Relaxed structures: amorphous C85H10Si5 at 2.959 g/cm³

A learned potential made each cell by melting and quenching, and DFT then relaxed it at 0 K.

A cell of the glass, at a fixed density (C91H10Si6), relaxed in r2SCAN+rVV10:
107
Lattice="8.9362 0 0 0 8.9362 0 0 0 8.9362" pbc="T T T"
H 5.417 7.92 0.049
C 2.582 5.548 0.13
C 8.227 5.754 0.136
C 7.904 2.93 0.196
C 0.299 0.631 0.33
C 6.544 3.594 0.331
C 5.551 1.09 0.456
C 4.572 7.5 0.591
C 2.975 2.734 0.69
C 4.869 5.955 0.697
C 8.925 8.016 0.687
C 6.852 1.036 0.862
C 0.326 4.768 0.94
C 3.169 1.244 0.994
C 7.279 6.355 1.085
C 3.573 5.318 1.272
C 1.226 7.384 1.327
C 7.693 7.599 1.447
C 8.589 3.451 1.468
C 4.55 0.872 1.563
C 0.814 1.166 1.645
C 6.076 5.665 1.617
C 3.511 3.802 1.702
C 6.255 4.119 1.682
C 4.598 8.221 1.976
C 2.17 0.755 2.065
C 0.534 2.493 2.199
C 2.165 8.201 2.167
C 7.254 0.893 2.313
C 4.924 3.453 2.276
Si 0.666 5.831 2.372
C 3.333 7.591 2.537
C 7.59 3.821 2.563
C 3.395 6.07 2.641
C 7.142 8.32 2.573
C 8.718 1.208 2.717
C 4.907 1.892 2.714
C 5.795 7.767 2.859
C 5.866 6.211 2.985
C 2.614 3.9 3.118
C 6.336 1.676 3.214
C 1.548 2.841 3.311
C 2.209 5.406 3.313
C 2.389 1.497 3.423
C 8.211 4.983 3.42
C 4.585 5.67 3.534
H 7.744 8.067 3.469
C 4.824 4.163 3.62
C 6.946 2.945 3.723
C 3.848 1.931 3.865
C 6.892 5.476 3.937
H 5.628 8.185 3.879
C 0.18 0.908 4.104
C 3.656 3.435 4.136
C 6.136 4.063 4.336
C 1.609 0.739 4.456
C 6.879 1.64 4.618
C 0.956 3.277 4.699
C 0.026 4.464 4.748
C 2.03 6.032 4.722
Si 2.028 7.888 4.869
C 4.474 6.161 4.952
Si 4.212 8.189 4.999
C 8.154 1.044 5.066
C 4.356 1.205 5.135
H 3.405 3.607 5.17
C 6.912 6.23 5.163
C 0.687 5.688 5.378
H 8.178 4.169 5.455
C 5.822 1.329 5.64
Si 8.31 7.197 5.57
C 3.223 5.868 5.698
H 6.099 0.273 5.823
C 5.946 4.248 5.806
C 1.929 1.31 5.85
C 1.46 2.725 5.894
C 5.69 5.778 5.869
C 3.388 1.251 6.244
H 3.241 4.921 6.245
C 8.475 1.043 6.467
C 1.068 8.026 6.508
C 0.953 0.573 6.828
C 0.86 5.683 6.829
C 6.033 3.457 6.908
C 6.124 1.901 7.016
Si 3.838 7.308 6.958
C 1.513 3.275 7.204
C 5.436 6.328 7.24
C 7.498 1.251 7.427
C 1.053 4.56 7.514
Si 7.127 7.716 7.46
C 3.813 1.107 7.574
C 1.001 6.972 7.622
C 5.121 1.344 8.027
C 1.392 0.71 8.232
C 5.853 4.097 8.199
H 3.185 5.326 8.176
H 8.385 3.376 8.258
H 7.788 5.17 8.277
C 5.305 5.416 8.299
C 8.691 7.092 8.447
C 2.865 0.494 8.603
C 2.087 3.18 8.653
C 3.271 7.855 8.671
C 7.918 1.403 8.861
C 1.477 4.546 8.925
C 2.067 6.948 8.927

A cell of the glass, at a fixed density (C94H12Si5), relaxed in r2SCAN+rVV10:
111
Lattice="8.9594 0 0 0 8.9594 0 0 0 8.9594" pbc="T T T"
C 8.799 2.98 0.207
C 2.228 2.017 0.306
C 1.284 6.645 0.393
C 1.025 8.955 0.39
C 5.755 3.023 0.597
C 5.514 6.745 0.609
C 6.287 0.042 0.784
C 1.963 5.404 0.774
C 8.804 6.988 0.763
C 4.588 2.399 0.857
C 7.887 3.939 0.856
C 3.522 8.782 0.89
C 2.274 0.664 1.032
C 7.641 0.665 1.022
C 6.148 5.518 0.965
C 1.121 2.867 1.136
H 2.955 5.594 1.226
C 8.835 8.509 1.286
H 3.316 7.854 1.383
C 6.883 3.059 1.529
C 5.911 7.772 1.535
C 1.234 4.369 1.667
Si 4.849 0.851 1.775
C 8.523 6.166 1.942
C 8.661 4.692 1.955
C 7.358 1.708 2.095
C 5.905 5.058 2.231
C 2.031 0.902 2.503
C 1.009 2.07 2.512
H 2.996 6.947 2.474
H 3.062 4.415 2.749
C 6.53 3.829 2.769
C 0.082 8.324 2.786
C 5.749 7.398 2.851
C 6.156 1.408 3.035
C 8.533 1.775 3.024
C 1.994 4.322 2.981
C 5.367 5.999 3.133
C 8.532 6.963 3.084
C 7.94 4.151 3.278
C 1.641 8.619 3.266
C 2.661 7.468 3.354
C 1.656 2.986 3.589
C 8.292 0.354 3.68
C 5.954 2.763 3.751
Si 3.108 1.903 4.008
C 8.317 2.848 4.013
C 1.576 5.291 4.041
C 6.683 0.418 4.07
C 5.873 8.122 4.121
C 1.924 6.562 4.228
C 4.687 5.715 4.273
C 8.072 6.48 4.267
C 8.049 5.061 4.435
C 4.639 2.929 4.464
C 0.656 3.157 4.724
Si 4.087 7.484 4.699
C 7.072 2.595 4.838
H 6.318 7.435 4.822
C 1.441 8.848 4.787
C 0.103 0.339 4.851
C 4.294 4.393 4.869
H 3.221 4.436 4.962
C 0.588 4.697 4.972
C 6.675 1.201 5.353
C 1.623 7.419 5.431
C 2.177 1.094 5.538
C 7.17 4.805 5.606
C 8.051 6.975 5.649
C 0.992 2.184 5.842
H 7.688 7.981 5.783
H 4.629 4.49 5.904
C 8.928 1.084 6.041
C 6.934 3.555 5.958
Si 5.113 1.889 6.14
C 0.492 6.861 6.229
C 0.796 5.355 6.344
C 2.91 7.415 6.312
C 7.143 5.987 6.47
C 7.586 0.956 6.578
H 6.149 6.424 6.607
C 2.21 5.082 6.701
C 3.124 6.077 6.891
C 2.532 0.808 7.039
C 2.456 3.803 7.147
C 8.845 0.122 7.163
H 3.502 1.285 7.181
C 1.331 2.854 7.166
C 6.379 2.979 7.185
C 8.935 4.815 7.472
C 0.279 7.646 7.48
C 2.761 8.329 7.531
C 7.083 1.73 7.72
C 4.254 5.858 7.719
C 1.627 1.65 7.939
C 0.271 3.588 7.885
C 3.586 3.567 7.92
C 7.771 5.651 7.863
C 4.626 4.528 7.967
Si 5.496 0.571 8.166
C 0.397 0.893 8.317
C 5.935 3.878 8.34
H 7.25 7.635 8.348
C 8.14 7.011 8.374
C 1.516 7.795 8.418
C 4.001 8.32 8.432
C 4.702 6.981 8.508
C 8.164 1.629 8.826
H 2.235 4.881 8.828
C 6.986 4.817 8.903
C 3.522 2.611 8.957

A cell of the glass, at a fixed density (C89H10Si5), relaxed in r2SCAN+rVV10:
104
Lattice="8.8124 0 0 0 8.8124 0 0 0 8.8124" pbc="T T T"
C 2.164 3.664 0.021
C 4.49 3.809 0.033
C 3.314 6.008 0.013
C 5.885 0.283 0.139
C 3.465 0.071 0.175
C 6.991 2.588 0.184
C 7.788 5.102 0.209
C 4.546 6.751 0.167
C 1.115 0.251 0.28
C 4.658 8.205 0.321
C 5.733 1.741 0.391
C 4.556 2.394 0.402
C 6.968 6.413 0.418
C 3.355 1.532 0.587
C 6.802 4.051 0.59
Si 7.99 0.167 0.72
C 0.319 5.429 0.707
H 0.103 2.482 1.002
C 7.946 1.993 1.116
C 1.771 3.748 1.466
C 1.515 0.555 1.797
C 0.989 4.778 1.815
C 6.536 6.657 1.849
C 2.784 1.385 2.031
C 6.34 4.251 1.976
H 0.718 1.119 2.243
C 5.881 5.502 2.376
C 7.397 2.146 2.497
C 2.418 2.883 2.539
C 1.499 8.044 2.478
C 7.907 8.522 2.566
C 6.689 7.724 2.669
C 2.649 7.245 2.775
C 3.772 0.601 2.9
H 0.404 2.691 2.915
C 6.584 3.196 2.86
C 0.286 7.668 2.924
C 3.831 7.964 2.985
C 2.533 5.874 3.139
C 3.583 3.614 3.168
C 1.098 5.3 3.22
C 3.648 5.014 3.3
C 7.689 1.011 3.391
C 1.283 2.82 3.543
C 0.144 6.408 3.539
C 4.618 1.404 3.617
C 5.018 5.662 3.585
C 4.561 2.801 3.68
H 1.76 0.848 3.994
C 4.716 7.199 3.965
C 6.086 7.809 4.007
C 5.847 3.349 4.188
C 0.928 4.122 4.22
C 7.928 6.2 4.383
Si 6.094 0.811 4.475
C 1.246 1.657 4.47
C 7.46 4.9 4.541
H 2.522 8.557 4.491
C 8.581 1.298 4.606
C 8.326 3.877 4.593
C 5.968 4.801 4.617
C 7.102 7.229 5.026
C 7.996 2.564 5.235
C 6.504 2.533 5.272
C 3.882 7.305 5.399
C 2.717 8.352 5.535
C 1.58 4.31 5.647
C 3.357 5.967 5.715
C 2.012 5.666 5.84
Si 8.435 8.606 5.799
C 1.946 1.897 5.869
C 2.518 3.27 5.944
C 1.318 7.923 6.044
C 3.044 0.891 6.084
C 4.23 5 6.121
C 5.701 5.247 6.05
C 3.798 3.647 6.247
C 1.07 6.59 6.244
C 6.202 6.7 6.197
H 0.742 4.154 6.3
C 4.961 7.491 6.397
C 4.252 1.33 6.563
C 8.429 2.365 6.675
C 4.673 2.662 6.69
C 6.159 2.956 6.681
Si 5.61 0.228 6.944
C 0.815 1.828 6.947
C 6.413 4.426 7.071
C 0.028 6.191 7.267
H 4.505 7.075 7.268
H 8.555 4.024 7.427
H 7.13 1.174 7.497
C 7.216 2.272 7.532
C 7.924 4.905 7.505
Si 7.449 7.375 7.618
H 1.363 4.015 8.203
C 1.303 1.469 8.25
C 5.706 4.549 8.498
C 2.331 2.224 8.641
C 0.87 6.168 8.551
C 2.175 6.783 8.685
C 3.35 4.559 8.799
C 5.646 5.98 8.794
C 2.262 8.177 8.76

A cell of the glass, at a fixed density (C90H10Si6), relaxed in r2SCAN+rVV10:
106
Lattice="8.9079 0 0 0 8.9079 0 0 0 8.9079" pbc="T T T"
C 3.455 2.384 0.022
C 1.458 5.608 0.347
C 8.757 2.588 0.358
C 6.366 2.837 0.398
C 8.202 7.477 0.522
C 5.847 7.864 0.536
C 2.709 4.697 0.573
C 3.949 5.604 0.644
C 7.631 3.322 0.735
H 6.001 5.024 0.741
C 4.83 8.861 0.685
C 0.688 7.861 0.841
C 7.111 8.253 0.955
H 3.608 7.641 1.143
H 1.636 1.779 1.33
C 5.14 4.752 1.325
C 1.439 6.661 1.257
C 4.122 2.237 1.39
C 5.331 3.209 1.394
C 7.197 0.539 1.743
C 3.724 6.708 1.657
Si 0.744 3.502 1.785
C 4.73 0.821 1.887
C 2.466 4.112 1.997
C 7.952 4.1 2.019
C 0.59 8.758 2.067
C 8.441 0.845 2.163
C 1.969 1.692 2.38
C 3.139 2.644 2.433
C 2.425 6.68 2.397
C 4.873 6.728 2.542
C 1.858 0.251 2.564
C 6.103 1.195 2.553
C 6.011 2.743 2.735
C 5.426 5.405 2.677
C 2.341 5.276 3.035
Si 7.321 5.542 2.989
C 7.457 3.114 3.089
C 8.484 1.839 3.239
C 4.159 8.88 3.187
C 0.934 2.401 3.31
Si 8.277 7.658 3.348
C 5.202 7.803 3.298
C 2.68 8.219 3.287
H 1.335 5.187 3.487
C 3.754 2.469 3.807
C 5.031 3.216 3.886
C 4.756 4.75 3.91
C 6.47 8.08 3.851
C 6.542 0.675 4.067
C 3.295 5.163 4.163
C 4.195 0.992 4.342
C 7.984 1.113 4.498
C 1.494 2.685 4.621
C 2.808 2.884 4.82
H 5.306 5.15 4.77
C 2.372 8.448 4.887
C 5.571 1.231 5.001
Si 7.329 3.611 4.986
C 8.652 8.748 4.967
C 5.655 2.76 5.169
C 2.656 5.384 5.336
Si 7.498 6.414 5.299
C 1.108 0.02 5.522
C 3.46 0.348 5.508
C 8.23 2.187 5.558
Si 0.931 6.049 5.613
H 4.847 7.598 5.625
C 0.751 2.454 5.888
C 1.713 7.662 6.027
C 3.308 2.834 6.201
H 4.747 6.086 6.19
C 7.828 8.135 6.213
C 4.471 8.383 6.274
C 5.584 0.555 6.423
C 7.716 4.758 6.417
C 1.387 1.17 6.533
H 7.693 2.011 6.458
C 4.868 3.016 6.452
C 2.925 1.373 6.593
C 3.027 5.114 6.648
C 6.929 0.147 6.924
C 1.025 3.564 6.931
H 8.595 7.894 6.942
C 0.242 4.858 6.989
C 4.366 5.494 7.028
C 2.525 3.789 7.123
C 5.299 4.327 7.106
C 6.573 4.836 7.311
C 5.13 1.711 7.354
C 2.255 7.681 7.416
C 3.759 7.789 7.625
C 0.864 0.704 7.892
C 7.352 1.082 7.922
C 3.722 1.335 7.917
H 0.725 3.108 7.861
C 6.793 6.014 8.153
C 4.403 6.409 8.193
C 6.247 1.88 8.316
C 0.334 5.537 8.31
C 1.345 8.432 8.376
C 3.975 0.026 8.536
C 8.635 1.428 8.457
C 2.913 3.555 8.548
C 5.754 6.814 8.527
C 8.089 6.334 8.626

A cell of the glass, at a fixed density (C94H12Si5), relaxed in r2SCAN+rVV10:
111
Lattice="8.9594 0 0 0 8.9594 0 0 0 8.9594" pbc="T T T"
C 5.838 5.162 0
C 4.66 7.797 0.028
H 8.146 4.824 0.132
C 3.453 8.54 0.097
H 6.17 1.331 0.208
C 1.384 4.352 0.266
C 8.754 7.355 0.346
C 2.29 7.93 0.563
H 4.13 1.299 0.729
C 1.525 5.678 0.77
C 8.713 1.231 0.889
C 8.651 2.7 0.933
C 7.629 8.015 0.96
C 1.084 3.314 1.191
C 8.036 5.086 1.196
C 5.182 7.524 1.219
C 2.19 2.351 1.269
H 4.333 2.634 1.345
C 0.165 6.19 1.327
C 7.716 0.385 1.356
C 3.444 3.263 1.435
C 6.61 5.588 1.355
H 5.618 2.041 1.521
C 6.571 7.122 1.541
C 7.974 3.667 1.888
Si 2.847 6.006 2.172
C 6.868 0.844 2.441
C 6.642 3.509 2.391
C 4.313 7.338 2.387
C 6.118 2.132 2.498
C 6.025 4.726 2.497
H 3.843 0.476 2.587
C 0.207 6.667 2.743
C 2.063 8.241 2.653
C 1.836 1.757 2.784
C 3.386 3.542 2.939
H 0.228 0.311 3.001
Si 0.676 3.359 3.035
C 6.699 7.368 3.04
C 3.505 8.473 2.976
C 1.278 0.387 3.23
H 5.294 2.05 3.191
C 1.602 6.892 3.173
C 6.611 8.851 3.348
C 3.619 4.917 3.434
C 5.098 5.3 3.494
C 5.26 6.822 3.455
C 8.116 6.99 3.537
C 2.894 2.418 3.576
C 3.7 8.437 4.528
C 1.89 6.628 4.638
C 6.496 0.231 4.782
C 3.013 5.523 4.796
C 4.796 7.368 4.779
C 1.323 0.093 4.903
C 1.122 3.861 4.926
C 3.076 1.989 5.019
C 8.269 2.132 4.999
C 7.266 3.088 4.989
C 7.629 4.48 4.966
C 8.423 7.213 5.031
C 4.068 0.833 5.14
C 5.289 5.065 5.106
C 5.501 1.274 5.226
C 5.884 2.706 5.191
C 6.685 5.431 5.197
C 2.375 7.973 5.226
C 7.86 0.745 5.251
C 0.045 4.802 5.308
C 1.729 1.426 5.439
C 0.706 2.506 5.389
C 4.944 3.66 5.393
C 0.58 6.242 5.41
C 8.852 8.634 5.415
C 4.245 6.145 5.521
C 6.042 7.904 5.51
C 2.467 4.387 5.64
C 7.096 6.789 5.69
C 3.565 3.257 5.851
C 4.772 0.714 6.457
C 8.162 0.38 6.698
C 1.228 1.935 6.714
C 2.673 7.784 6.718
C 5.644 8.461 6.816
C 0.931 6.129 6.904
C 3.855 6.705 6.932
C 2.078 5.022 7.012
C 7.109 6.091 7.047
H 3.008 8.745 7.079
Si 8.496 4.875 7.17
C 3.7 2.881 7.368
C 6.82 0.19 7.498
C 0.105 1.323 7.467
C 4.566 1.593 7.645
C 1.528 7.299 7.622
C 2.161 2.598 7.723
C 5.084 7.324 7.654
C 3.192 5.716 7.859
C 6.045 6.188 7.869
C 1.649 3.966 7.969
C 6.208 1.557 8.102
Si 7.855 2.701 8.068
H 8.376 6.853 8.418
H 7.049 8.549 8.383
H 6.42 4.279 8.637
C 0.752 0.774 8.775
C 3.583 0.975 8.791
Si 4.087 4.327 8.76
C 2.244 6.562 8.762
C 0.971 8.23 8.799
C 2.176 1.613 8.905

A cell of the glass, at a fixed density (C89H10Si5), relaxed in r2SCAN+rVV10:
104
Lattice="8.8124 0 0 0 8.8124 0 0 0 8.8124" pbc="T T T"
C 0.76 3.239 0.009
C 2.489 0.967 0.109
C 2.096 4.006 0.117
H 3.896 3.089 0.187
C 3.518 7.555 0.233
C 0.736 4.639 0.479
C 5.537 1.619 0.665
C 4.36 4.995 0.741
C 0.335 2.091 0.816
Si 6.543 3.221 0.842
Si 0.316 7.607 0.822
C 6.495 8.004 0.823
C 3.39 3.758 0.885
C 6.663 0.637 1.005
C 2.985 8.706 1.035
C 3.927 6.394 1.103
C 1.623 1.48 1.362
C 5.641 4.639 1.694
C 7.417 7.349 1.681
C 1.573 0.02 1.77
C 0.244 5.024 1.835
C 8.023 2.418 1.894
C 4.071 0.295 1.984
C 4.623 1.657 1.966
Si 7.24 5.589 1.992
C 0.857 6.359 2.129
C 7.452 1.101 2.162
C 3.516 2.926 2.19
H 1.922 6.209 2.278
C 4.064 6.733 2.395
C 2.397 2.085 2.564
C 4.548 8.052 2.671
C 0.414 4.197 3.028
C 8.698 2.947 3.082
C 7.71 7.797 3.138
C 1.776 0.042 3.24
C 5.113 4.618 3.172
C 7.756 0.409 3.299
C 5.193 2.129 3.351
H 6.25 2.376 3.419
C 4.345 3.383 3.442
C 4.125 5.779 3.41
C 0.279 7.033 3.375
C 2.468 1.215 3.679
C 5.462 7.92 3.768
C 7.196 5.758 3.879
C 1.305 7.864 3.968
C 6.67 7.138 4.111
C 0.039 2.227 4.292
C 0.588 4.838 4.284
C 6.15 4.854 4.294
C 8.653 6.045 4.432
C 8.227 1.012 4.484
C 4.853 1.31 4.554
H 2.659 3.902 4.552
C 5.373 0.022 4.708
C 3.606 5.925 4.685
C 3.672 3.653 4.81
C 3.376 1.258 4.957
C 0.889 2.767 5.253
C 0.941 4.142 5.377
C 1.549 7.519 5.366
C 5.67 5.036 5.534
C 2.714 6.612 5.481
C 4.227 4.856 5.602
C 3.664 2.52 5.734
H 5.852 2.906 5.675
C 0.167 6.946 5.666
C 5.187 2.073 5.84
C 6.676 7.336 5.791
C 8.257 0.536 5.968
H 7.599 3.286 6.007
C 8.019 7.859 5.991
C 5.6 8.424 6.072
C 1.823 8.731 6.175
C 3.212 0.329 6.387
C 0.856 0.787 6.447
C 6.366 5.961 6.463
C 1.259 2.201 6.567
C 5.814 1.063 6.846
C 1.07 4.477 6.813
C 3.317 6.672 6.815
C 4.253 8.004 6.752
C 2.778 2.636 6.941
C 7.358 1.359 7.004
C 7.738 2.902 7.022
C 3.712 5.112 7.045
C 0.407 3.162 7.38
C 2.498 4.155 7.429
H 5.818 3.657 7.567
C 7.164 5.285 7.64
C 3.36 1.407 7.731
H 1.769 7.746 7.829
C 6.875 3.797 7.886
Si 0.119 5.803 7.912
C 5.897 6.09 7.908
C 2.544 7.022 8.044
C 4.871 1.015 8.146
C 4.722 5.208 8.128
C 4.652 8.246 8.189
H 1.645 0.503 8.413
H 2.108 6.133 8.479
C 5.87 7.47 8.538
Si 8.173 0.709 8.612
